Relaxed structures from a DFT study of interstitial Na at the extrinsic stacking fault on (0001) in GaN (P63mc)

They can include metastable forms and reference structures, such as a clean host or a free molecule. Learned potentials proposed many of the starting structures, and made any amorphous part.

A guest at one site (Ga132N132Na, charge +1), relaxed in r2SCAN:
265
Lattice="9.551 -5.5143 0 0 11.0286 0 0 0 28.5262" pbc="T T T"
Ga 4.776 -2.757 0.004
Ga 7.959 -2.757 0.003
Ga 0 0 0.003
Ga 3.184 0 0.003
Ga 6.367 0 0.004
Ga 1.592 2.757 0.003
Ga 4.776 2.757 0.003
Ga 7.959 2.757 0.004
Ga 0 5.514 0.004
Ga 3.184 5.514 0.004
Ga 6.367 5.514 0.004
Ga 1.592 8.271 0.003
N 4.776 -2.757 1.949
N 7.959 -2.757 1.949
N 0 0 1.948
N 3.184 0 1.948
N 6.367 0 1.949
N 1.592 2.757 1.948
N 4.776 2.757 1.949
N 7.959 2.757 1.949
N 0 5.514 1.949
N 3.184 5.514 1.949
N 6.367 5.514 1.949
N 1.592 8.272 1.949
Ga 6.367 -3.676 2.591
Ga 1.592 -0.919 2.59
Ga 4.776 -0.919 2.591
Ga 7.959 -0.919 2.591
Ga 0 1.838 2.59
Ga 3.184 1.838 2.59
Ga 6.367 1.838 2.591
Ga 1.592 4.595 2.591
Ga 4.776 4.595 2.591
Ga 7.959 4.595 2.591
Ga 0 7.353 2.591
Ga 3.184 7.353 2.591
N 6.367 -3.676 4.539
N 1.592 -0.919 4.538
N 4.776 -0.919 4.539
N 7.959 -0.919 4.539
N 0 1.838 4.538
N 3.184 1.838 4.538
N 6.367 1.838 4.539
N 1.592 4.596 4.539
N 4.776 4.595 4.539
N 7.959 4.595 4.539
N 0 7.353 4.539
N 3.184 7.353 4.539
Ga 4.776 -2.757 5.177
Ga 7.959 -2.757 5.177
Ga 0 0 5.176
Ga 3.184 0 5.176
Ga 6.367 0 5.177
Ga 1.592 2.757 5.176
Ga 4.776 2.757 5.177
Ga 7.959 2.757 5.177
Ga 0 5.514 5.177
Ga 3.184 5.514 5.177
Ga 6.367 5.514 5.177
Ga 1.592 8.272 5.177
N 4.776 -2.757 7.128
N 7.959 -2.757 7.128
N 0 0 7.127
N 3.184 0 7.127
N 6.367 0 7.128
N 1.592 2.758 7.127
N 4.776 2.757 7.128
N 7.959 2.757 7.128
N 0 5.514 7.128
N 3.184 5.514 7.128
N 6.368 5.514 7.128
N 1.592 8.271 7.128
Ga 6.367 -3.676 7.763
Ga 1.592 -0.918 7.761
Ga 4.776 -0.919 7.763
Ga 7.959 -0.919 7.763
Ga 0.001 1.838 7.761
Ga 3.183 1.838 7.761
Ga 6.368 1.838 7.763
Ga 1.592 4.596 7.763
Ga 4.776 4.596 7.763
Ga 7.959 4.595 7.763
Ga 0 7.352 7.763
Ga 3.184 7.352 7.763
N 6.367 -3.676 9.717
N 1.592 -0.918 9.715
N 4.776 -0.919 9.718
N 7.959 -0.919 9.717
N 0.001 1.838 9.715
N 3.183 1.838 9.715
N 6.368 1.838 9.717
N 1.592 4.596 9.718
N 4.776 4.596 9.717
N 7.959 4.595 9.718
N 0 7.353 9.717
N 3.184 7.353 9.717
Ga 4.775 -2.757 10.348
Ga 7.961 -2.758 10.343
Ga 0.001 0 10.346
Ga 3.183 0 10.346
Ga 6.368 0.001 10.348
Ga 1.592 2.757 10.346
Ga 4.774 2.756 10.343
Ga 7.959 2.757 10.348
Ga 0 5.515 10.348
Ga 3.184 5.515 10.348
Ga 6.367 5.515 10.348
Ga 1.592 8.274 10.343
N 4.776 -2.757 12.308
N 7.964 -2.76 12.301
N 0.001 0.001 12.305
N 3.183 0.001 12.305
N 6.368 0 12.308
N 1.592 2.756 12.305
N 4.771 2.754 12.301
N 7.959 2.757 12.308
N 0 5.515 12.308
N 3.184 5.515 12.308
N 6.367 5.514 12.308
N 1.592 8.278 12.301
Ga 7.961 -4.595 12.935
Ga 3.183 -1.836 12.935
Ga 6.375 -1.842 12.928
Ga 1.592 0.919 12.937
Ga 4.774 0.919 12.935
Ga 7.959 0.919 12.941
Ga 0.001 3.675 12.935
Ga 3.183 3.675 12.935
Ga 6.36 3.672 12.928
Ga 1.592 6.443 12.928
Ga 4.776 6.434 12.941
Ga 0.001 9.192 12.935
N 6.389 -1.851 14.886
N 3.186 -1.832 14.9
N 1.592 0.919 14.9
N 4.772 0.914 14.9
N 7.959 0.919 14.905
N 0.006 3.676 14.9
N 3.177 3.676 14.9
N 6.345 3.664 14.886
N 9.549 3.682 14.9
N 4.776 6.434 14.905
N 7.963 6.428 14.9
N 1.592 6.459 14.886
Ga 1.592 -0.916 15.533
Ga 4.803 -0.935 15.488
Ga 7.968 -0.92 15.534
Ga 0.003 1.837 15.533
Ga 3.181 1.837 15.533
Ga 6.362 1.831 15.534
Ga 9.548 1.847 15.534
Ga 1.592 4.627 15.488
Ga 4.766 4.594 15.534
Ga 7.932 4.58 15.488
Ga 6.373 7.345 15.534
Ga 3.187 7.361 15.534
N 4.872 -0.975 17.449
N 7.862 4.539 17.449
N 1.592 4.707 17.449
N 1.592 -0.898 17.511
N 7.985 -0.926 17.496
N 0.018 1.828 17.511
N 3.165 1.828 17.511
N 6.349 1.819 17.496
N 9.544 1.864 17.496
N 4.75 4.589 17.496
N 6.386 7.334 17.496
N 3.191 7.378 17.496
Ga 3.349 -0.095 18.047
Ga 1.592 2.948 18.047
Ga 9.386 5.419 18.047
Ga 7.967 -2.762 18.146
Ga 6.409 -0.008 18.146
Ga 9.538 0.041 18.146
Ga 7.931 2.725 18.146
Ga 4.768 2.753 18.146
Ga 6.326 5.506 18.146
Ga 3.197 5.555 18.146
Ga 4.804 8.24 18.146
Ga 1.592 8.281 18.146
Na 1.592 0.919 19.075
N 7.941 -2.746 20.098
N 3.215 -0.018 20.09
N 6.371 0 20.094
N 9.549 0.003 20.094
N 1.592 2.793 20.09
N 4.794 2.768 20.098
N 7.958 2.754 20.094
N 3.186 5.518 20.094
N 6.364 5.515 20.094
N 9.52 5.496 20.09
N 1.592 8.25 20.098
N 4.777 8.268 20.094
Ga 9.491 -3.641 20.797
Ga 4.793 -0.929 20.757
Ga 7.958 -0.91 20.751
Ga 6.375 1.835 20.751
Ga 9.544 1.833 20.751
Ga 3.244 1.873 20.797
Ga 1.592 4.616 20.757
Ga 4.777 4.604 20.751
Ga 7.942 4.585 20.757
Ga 3.191 7.347 20.751
Ga 6.36 7.349 20.751
Ga 1.592 10.041 20.797
N 6.367 -3.677 22.695
N 9.547 -3.674 22.714
N 4.779 -0.921 22.698
N 7.96 -0.918 22.695
N 3.188 1.841 22.714
N 6.368 1.837 22.695
N 1.592 4.6 22.698
N 4.775 4.596 22.695
N 7.956 4.593 22.698
N -0.001 7.353 22.695
N 3.185 7.353 22.695
N 1.592 10.105 22.714
Ga 6.369 0.001 23.35
Ga 9.549 0.001 23.35
Ga 7.959 2.755 23.35
Ga 3.185 5.516 23.35
Ga 6.365 5.515 23.35
Ga 4.776 8.269 23.35
Ga 7.948 -2.75 23.358
Ga 3.191 -0.004 23.354
Ga 1.592 2.765 23.354
Ga 4.787 2.764 23.358
Ga 9.544 5.51 23.354
Ga 1.592 8.259 23.358
N 4.775 -2.757 25.291
N 7.957 -2.756 25.295
N -0.001 0 25.292
N 3.184 0 25.292
N 6.368 0.001 25.291
N 1.592 2.758 25.292
N 4.777 2.758 25.295
N 7.959 2.757 25.291
N 0 5.514 25.291
N 3.184 5.514 25.291
N 6.367 5.515 25.291
N 1.592 8.269 25.295
Ga 1.592 -0.92 25.941
Ga 4.777 -0.92 25.941
Ga 7.959 -0.917 25.943
Ga -0.001 1.839 25.941
Ga 3.184 1.839 25.941
Ga 6.369 1.838 25.943
Ga 9.55 1.837 25.943
Ga 1.592 4.597 25.941
Ga 4.776 4.597 25.943
Ga 7.958 4.595 25.941
Ga 3.185 7.352 25.943
Ga 6.366 7.352 25.943
N 6.367 -3.676 27.885
N 1.592 -0.919 27.883
N 4.776 -0.919 27.884
N 7.959 -0.919 27.885
N 0 1.838 27.883
N 3.184 1.838 27.883
N 6.368 1.838 27.885
N 1.592 4.596 27.884
N 4.776 4.596 27.885
N 7.959 4.595 27.884
N 0 7.352 27.885
N 3.184 7.352 27.885

A guest at one site (Ga132N132Na, charge +1), relaxed in r2SCAN:
265
Lattice="9.551 -5.5143 0 0 11.0286 0 0 0 28.5262" pbc="T T T"
N 4.779 -2.759 1.945
N 7.963 -2.759 1.946
N 0.004 -0.002 1.946
N 3.187 -0.002 1.946
N 6.371 -0.002 1.945
N 1.596 2.755 1.947
N 4.779 2.755 1.946
N 7.963 2.755 1.945
N 0.004 5.512 1.946
N 3.187 5.512 1.946
N 6.371 5.512 1.945
N 1.596 8.27 1.945
Ga 6.371 -3.678 2.579
Ga 1.596 -0.921 2.579
Ga 4.779 -0.921 2.579
Ga 7.963 -0.921 2.579
Ga 0.004 1.836 2.581
Ga 3.188 1.836 2.581
Ga 6.371 1.836 2.579
Ga 1.596 4.594 2.581
Ga 4.779 4.593 2.579
Ga 7.963 4.593 2.579
Ga 0.004 7.351 2.579
Ga 3.187 7.351 2.579
N 6.371 -3.678 4.532
N 1.596 -0.921 4.532
N 4.78 -0.921 4.532
N 7.963 -0.921 4.532
N 0.003 1.836 4.534
N 3.188 1.836 4.534
N 6.371 1.836 4.532
N 1.596 4.594 4.534
N 4.779 4.593 4.532
N 7.963 4.593 4.532
N 0.004 7.351 4.532
N 3.187 7.351 4.532
Ga 4.779 -2.759 5.162
Ga 7.962 -2.759 5.163
Ga 3.188 -0.003 5.163
Ga 6.371 -0.002 5.162
Ga 1.596 2.755 5.163
Ga 4.781 2.756 5.163
Ga 7.963 2.755 5.162
Ga 0.003 5.514 5.163
Ga 3.188 5.514 5.163
Ga 6.371 5.512 5.162
Ga 1.596 8.27 5.162
Ga 0.003 11.025 5.163
N 4.779 -2.759 7.116
N 7.959 -2.759 7.119
N 3.189 -0.005 7.119
N 6.372 -0.003 7.117
N 1.595 2.755 7.12
N 4.783 2.756 7.119
N 7.963 2.755 7.116
N 0.002 5.515 7.119
N 3.189 5.515 7.119
N 6.37 5.512 7.117
N 1.595 8.271 7.117
N 0.002 11.024 7.119
Ga 1.595 -0.921 7.747
Ga 4.783 -0.923 7.746
Ga 7.963 -0.921 7.747
Ga 0 1.834 7.739
Ga 3.191 1.834 7.739
Ga 6.375 1.834 7.746
Ga 1.595 4.598 7.739
Ga 4.779 4.594 7.747
Ga 7.959 4.591 7.746
Ga 6.367 7.348 7.746
Ga 0.004 7.355 7.746
Ga 3.187 7.355 7.746
N 9.547 -3.683 9.697
N 1.595 -0.917 9.709
N 4.789 -0.925 9.704
N 7.966 -0.922 9.709
N 3.195 1.832 9.697
N 6.379 1.83 9.704
N 1.595 4.603 9.697
N 4.776 4.592 9.709
N 7.953 4.59 9.704
N 6.362 7.344 9.704
N 0.005 7.361 9.704
N 3.186 7.361 9.704
Ga 4.779 -2.759 10.339
Ga 7.951 -2.766 10.316
Ga 3.2 -0.008 10.316
Ga 6.375 -0.004 10.342
Ga 4.791 2.748 10.316
Ga 1.595 2.755 10.292
Ga 7.963 2.755 10.339
Ga 0.004 5.527 10.316
Ga 3.187 5.527 10.316
Ga 6.366 5.51 10.342
Ga 9.542 5.506 10.316
Ga 1.595 8.275 10.342
N 1.595 2.755 12.229
N 4.779 -2.759 12.301
N 7.925 -2.77 12.284
N 3.215 -0.029 12.284
N 6.372 -0.002 12.306
N 9.545 0.036 12.284
N 4.817 2.745 12.284
N 7.963 2.755 12.301
N 6.37 5.512 12.306
N 9.526 5.485 12.284
N 3.197 5.551 12.284
N 1.595 8.271 12.306
Ga 9.445 -1.777 12.851
Ga 1.595 0.791 12.851
Ga 4.785 0.914 12.947
Ga 3.296 3.737 12.851
Ga 1.595 6.439 12.947
Ga 7.956 6.428 12.947
Ga 6.35 -1.834 12.952
Ga 7.947 0.933 12.952
Ga 6.392 3.68 12.952
Ga 9.548 3.653 12.952
Ga 4.794 6.447 12.952
Ga 3.193 9.168 12.952
Na 1.595 2.755 14.249
N 3.193 -1.843 14.907
N 6.365 -1.843 14.907
N 9.499 -1.808 14.935
N 1.595 0.854 14.935
N 4.813 0.897 14.906
N 7.962 0.924 14.907
N 3.242 3.706 14.935
N 6.377 3.671 14.907
N 9.549 3.671 14.907
N 4.779 6.438 14.907
N 7.928 6.412 14.906
N 1.595 6.471 14.906
Ga 4.782 -0.939 15.564
Ga 7.929 -0.902 15.575
Ga 6.388 1.843 15.564
Ga 9.54 1.848 15.564
Ga 4.812 4.613 15.575
Ga 7.96 4.575 15.564
Ga 3.201 7.362 15.564
Ga 6.354 7.357 15.564
Ga 1.595 10.069 15.575
Ga 9.447 -3.74 15.652
Ga 3.294 1.774 15.652
Ga 1.595 4.718 15.652
N 6.371 -3.675 17.512
N 4.776 -0.922 17.512
N 7.953 -0.915 17.523
N 6.37 1.839 17.512
N 4.789 4.599 17.523
N 7.965 4.593 17.512
N 0.001 7.349 17.512
N 3.189 7.349 17.512
N 1.595 10.097 17.523
N 9.544 -3.684 17.556
N 3.198 1.83 17.556
N 1.595 4.606 17.556
Ga 4.779 -2.759 18.17
Ga 7.946 -2.747 18.187
Ga 3.185 -0.022 18.187
Ga 6.362 0.003 18.173
Ga 9.536 0.007 18.187
Ga 1.595 2.755 18.179
Ga 4.796 2.767 18.187
Ga 7.963 2.755 18.17
Ga 3.205 5.521 18.187
Ga 6.379 5.517 18.173
Ga 1.595 8.26 18.173
Ga 0.005 11.007 18.187
N 4.779 -2.759 20.112
N 7.96 -2.756 20.122
N 3.186 -0.006 20.122
N 6.367 0 20.115
N 1.595 2.755 20.115
N 4.782 2.758 20.122
N 7.963 2.755 20.112
N -0.001 5.514 20.122
N 3.191 5.514 20.122
N 6.374 5.514 20.115
N 1.595 8.266 20.115
N 0.004 11.023 20.122
Ga 6.369 -3.678 20.767
Ga 4.78 -0.923 20.767
Ga 7.958 -0.918 20.769
Ga 0.002 1.836 20.764
Ga 3.188 1.836 20.764
Ga 6.373 1.836 20.767
Ga 1.595 4.595 20.764
Ga 4.783 4.596 20.769
Ga 7.962 4.592 20.767
Ga 0.002 7.352 20.767
Ga 3.188 7.352 20.767
Ga 1.595 10.103 20.769
N 6.37 -3.678 22.708
N 1.595 -0.922 22.709
N 4.78 -0.922 22.708
N 7.962 -0.92 22.709
N 0.003 1.836 22.706
N 3.187 1.836 22.706
N 6.372 1.836 22.708
N 1.595 4.594 22.706
N 4.78 4.594 22.709
N 7.962 4.593 22.708
N 0.003 7.351 22.708
N 3.187 7.351 22.708
Ga 4.779 -2.759 23.354
Ga 7.963 -2.759 23.352
Ga 0.003 -0.002 23.352
Ga 3.187 -0.002 23.352
Ga 6.37 -0.002 23.354
Ga 1.595 2.755 23.351
Ga 4.779 2.755 23.352
Ga 7.963 2.755 23.354
Ga 0.004 5.513 23.352
Ga 3.187 5.513 23.352
Ga 6.371 5.513 23.354
Ga 1.595 8.269 23.354
N 4.779 -2.759 25.297
N 7.963 -2.759 25.296
N 0.004 -0.002 25.296
N 3.187 -0.002 25.296
N 6.371 -0.002 25.297
N 1.595 2.755 25.295
N 4.779 2.755 25.296
N 7.963 2.755 25.297
N 0.004 5.512 25.296
N 3.187 5.512 25.296
N 6.371 5.513 25.297
N 1.595 8.269 25.297
Ga 6.371 -3.678 25.938
Ga 1.596 -0.921 25.937
Ga 4.779 -0.921 25.938
Ga 7.963 -0.921 25.937
Ga 0.004 1.836 25.937
Ga 3.187 1.836 25.937
Ga 6.371 1.836 25.938
Ga 1.596 4.593 25.937
Ga 4.779 4.593 25.937
Ga 7.963 4.593 25.938
Ga 0.004 7.35 25.938
Ga 3.187 7.35 25.938
N 6.371 -3.678 27.885
N 1.596 -0.921 27.884
N 4.779 -0.921 27.885
N 7.963 -0.921 27.884
N 0.004 1.836 27.884
N 3.187 1.836 27.884
N 6.371 1.836 27.885
N 1.596 4.593 27.884
N 4.779 4.593 27.884
N 7.963 4.593 27.885
N 0.004 7.35 27.885
N 3.187 7.35 27.885
Ga 4.779 -2.759 28.522
Ga 7.963 -2.759 28.522
Ga 0.004 -0.002 28.522
Ga 3.187 -0.002 28.522
Ga 6.371 -0.002 28.522
Ga 1.596 2.755 28.523
Ga 4.779 2.755 28.522
Ga 7.963 2.755 28.522
Ga 0.004 5.512 28.522
Ga 3.187 5.512 28.522
Ga 6.371 5.512 28.522
Ga 1.596 8.27 28.522

A guest at one site (Ga132N132Na, charge +1), relaxed in r2SCAN:
265
Lattice="9.551 -5.5143 0 0 11.0286 0 0 0 28.5262" pbc="T T T"
Ga 7.959 -2.761 0.005
Ga 3.185 -0.004 0.005
Ga 6.368 -0.004 0.006
Ga 1.592 2.754 0.004
Ga 4.777 2.753 0.005
Ga 7.96 2.754 0.006
Ga 0 5.511 0.005
Ga 3.184 5.511 0.005
Ga 6.368 5.511 0.006
Ga 1.592 8.268 0.006
Ga 4.776 8.268 0.006
Ga 0 11.025 0.005
N 7.959 -2.761 1.953
N 3.184 -0.004 1.953
N 6.368 -0.004 1.954
N 1.592 2.754 1.952
N 4.776 2.754 1.953
N 7.96 2.754 1.953
N 0 5.511 1.953
N 3.184 5.511 1.953
N 6.368 5.511 1.954
N 1.592 8.268 1.954
N 4.776 8.268 1.953
N 0 11.025 1.953
Ga 4.776 -0.923 2.591
Ga 7.96 -0.923 2.59
Ga 0 1.834 2.589
Ga 3.184 1.834 2.589
Ga 6.368 1.834 2.591
Ga 1.592 4.592 2.589
Ga 4.776 4.592 2.59
Ga 7.96 4.592 2.591
Ga 0 7.349 2.591
Ga 3.184 7.349 2.591
Ga 6.368 7.349 2.591
Ga 1.592 10.106 2.59
N 4.776 -0.923 4.541
N 7.96 -0.923 4.541
N 0 1.835 4.54
N 3.184 1.835 4.54
N 6.368 1.834 4.541
N 1.592 4.592 4.54
N 4.776 4.592 4.541
N 7.959 4.592 4.541
N 0.001 7.349 4.541
N 3.184 7.349 4.541
N 6.367 7.349 4.541
N 1.592 10.106 4.541
Ga 7.959 -2.761 5.174
Ga 3.185 -0.003 5.174
Ga 6.368 -0.004 5.175
Ga 1.592 2.754 5.174
Ga 4.776 2.753 5.174
Ga 7.96 2.754 5.175
Ga 0.001 5.511 5.174
Ga 3.184 5.511 5.174
Ga 6.368 5.511 5.175
Ga 1.592 8.268 5.175
Ga 4.776 8.268 5.175
Ga 0 11.025 5.174
N 7.959 -2.762 7.127
N 3.185 -0.003 7.127
N 6.368 -0.004 7.13
N 1.592 2.753 7.127
N 4.776 2.752 7.127
N 7.96 2.753 7.129
N 0.001 5.512 7.127
N 3.183 5.512 7.127
N 6.367 5.51 7.13
N 1.592 8.268 7.13
N 4.776 8.268 7.129
N -0.001 11.025 7.127
Ga 1.592 -0.92 7.755
Ga 4.776 -0.923 7.76
Ga 7.962 -0.924 7.755
Ga 0.001 1.834 7.758
Ga 3.184 1.834 7.758
Ga 6.368 1.834 7.76
Ga 1.592 4.591 7.758
Ga 4.774 4.59 7.755
Ga 7.959 4.591 7.76
Ga 0 7.349 7.76
Ga 3.184 7.349 7.76
Ga 6.367 7.349 7.76
N 1.592 -0.916 9.711
N 4.778 -0.923 9.718
N 7.966 -0.926 9.711
N 0.001 1.835 9.714
N 3.184 1.835 9.714
N 6.369 1.833 9.718
N 1.592 4.591 9.714
N 4.77 4.588 9.711
N 7.958 4.591 9.718
N 6.367 7.348 9.718
N 0.001 7.35 9.718
N 3.184 7.35 9.718
Ga 7.961 -2.762 10.339
Ga 3.185 -0.002 10.339
Ga 6.377 -0.009 10.334
Ga 1.592 2.753 10.342
Ga 4.775 2.752 10.339
Ga 7.96 2.753 10.348
Ga 0.002 5.51 10.339
Ga 3.183 5.51 10.339
Ga 6.359 5.505 10.334
Ga 1.592 8.278 10.334
Ga 4.776 8.268 10.348
Ga 0 11.026 10.339
N 9.546 -5.512 12.304
N 7.962 -2.768 12.304
N 3.189 0.002 12.304
N 6.393 -0.018 12.293
N 4.774 2.746 12.304
N 1.592 2.753 12.303
N 7.96 2.753 12.312
N 0.008 5.512 12.304
N 3.177 5.512 12.304
N 6.343 5.496 12.293
N 1.592 8.297 12.293
N 4.776 8.268 12.312
Ga 6.374 -1.851 12.941
Ga 3.189 -1.832 12.941
Ga 1.592 0.917 12.933
Ga 4.806 0.898 12.89
Ga 7.971 0.914 12.941
Ga 0.002 3.672 12.933
Ga 3.183 3.672 12.933
Ga 6.361 3.663 12.941
Ga 9.547 3.683 12.941
Ga 4.765 6.428 12.941
Ga 7.929 6.412 12.89
Ga 1.592 6.465 12.89
N 6.389 -1.865 14.903
N 3.194 -1.812 14.903
N 4.893 0.848 14.854
N 1.592 0.923 14.902
N 7.99 0.909 14.903
N 6.347 3.649 14.903
N 0.008 3.668 14.902
N 3.177 3.668 14.902
N 9.542 3.702 14.903
N 4.745 6.423 14.903
N 7.843 6.362 14.854
N 1.592 6.565 14.854
Ga 9.353 -3.795 15.458
Ga 3.383 1.72 15.458
Ga 1.592 4.821 15.458
Ga 4.81 -0.964 15.556
Ga 1.592 -0.914 15.555
Ga 7.967 -0.927 15.555
Ga 6.42 1.825 15.556
Ga 9.533 1.884 15.556
Ga 4.768 4.587 15.555
Ga 7.926 4.551 15.556
Ga 6.315 7.339 15.556
Ga 3.202 7.398 15.556
Na 1.592 2.754 16.213
N 1.592 -0.919 17.508
N 4.781 -0.924 17.504
N 7.963 -0.925 17.508
N 0.001 1.835 17.503
N 3.183 1.835 17.503
N 6.371 1.83 17.504
N 1.592 4.59 17.503
N 4.773 4.589 17.508
N 7.955 4.59 17.504
N 6.364 7.345 17.504
N 0.002 7.353 17.504
N 3.183 7.353 17.504
Ga 7.955 -2.764 18.161
Ga 3.189 -0.007 18.161
Ga 6.373 -0.007 18.161
Ga 4.781 2.751 18.161
Ga 7.96 2.753 18.165
Ga 0 5.516 18.161
Ga 3.184 5.516 18.161
Ga 6.363 5.508 18.161
Ga 9.547 5.507 18.161
Ga 1.592 8.273 18.161
Ga 4.776 8.267 18.165
Ga 1.592 2.753 18.409
N 7.961 -2.763 20.11
N 3.185 -0.002 20.11
N 6.369 -0.005 20.107
N 4.774 2.752 20.11
N 7.96 2.753 20.106
N 0.003 5.51 20.11
N 3.182 5.51 20.11
N 6.366 5.51 20.107
N 1.592 8.269 20.107
N 4.776 8.268 20.106
N 0 11.027 20.11
N 1.592 2.753 20.254
Ga 9.517 -3.7 20.807
Ga 4.779 -0.925 20.759
Ga 7.959 -0.923 20.761
Ga 3.219 1.814 20.807
Ga 6.371 1.833 20.759
Ga 1.592 4.631 20.807
Ga 4.776 4.592 20.761
Ga 7.957 4.589 20.759
Ga 6.364 7.347 20.759
Ga 0 7.352 20.759
Ga 3.185 7.352 20.759
Ga 1.592 10.106 20.761
N 9.544 -3.684 22.733
N 4.776 -0.923 22.702
N 7.96 -0.923 22.705
N 3.192 1.83 22.733
N 6.368 1.835 22.702
N 1.592 4.6 22.733
N 4.775 4.591 22.705
N 7.959 4.591 22.702
N 0 7.349 22.702
N 3.184 7.349 22.702
N 6.367 7.349 22.702
N 1.592 10.107 22.705
Ga 7.952 -2.758 23.364
Ga 3.186 -0.012 23.364
Ga 6.367 -0.003 23.352
Ga 9.545 0.002 23.364
Ga 1.592 2.754 23.363
Ga 4.784 2.756 23.364
Ga 7.96 2.754 23.352
Ga 3.191 5.516 23.364
Ga 6.368 5.511 23.352
Ga 1.592 8.267 23.352
Ga 4.776 8.268 23.352
Ga -0.001 11.017 23.364
N 7.957 -2.759 25.304
N 3.184 -0.006 25.304
N 6.367 -0.003 25.297
N 9.549 -0.002 25.304
N 1.592 2.754 25.304
N 4.778 2.755 25.304
N 7.96 2.754 25.296
N 3.187 5.512 25.304
N 6.368 5.511 25.297
N 1.592 8.267 25.297
N 4.776 8.268 25.296
N 0 11.022 25.304
Ga 4.777 -0.924 25.945
Ga 7.958 -0.921 25.947
Ga -0.001 1.834 25.945
Ga 3.185 1.834 25.945
Ga 6.37 1.834 25.945
Ga 1.592 4.593 25.945
Ga 4.778 4.593 25.947
Ga 7.958 4.591 25.945
Ga 6.366 7.348 25.945
Ga 0 7.351 25.945
Ga 3.184 7.351 25.945
Ga 1.592 10.104 25.947
N 4.777 -0.923 27.89
N 7.959 -0.922 27.892
N 0 1.834 27.89
N 3.185 1.834 27.89
N 6.369 1.834 27.89
N 1.592 4.592 27.89
N 4.777 4.592 27.892
N 7.959 4.591 27.89
N 0.001 7.35 27.89
N 3.184 7.35 27.89
N 6.367 7.348 27.89
N 1.592 10.105 27.892
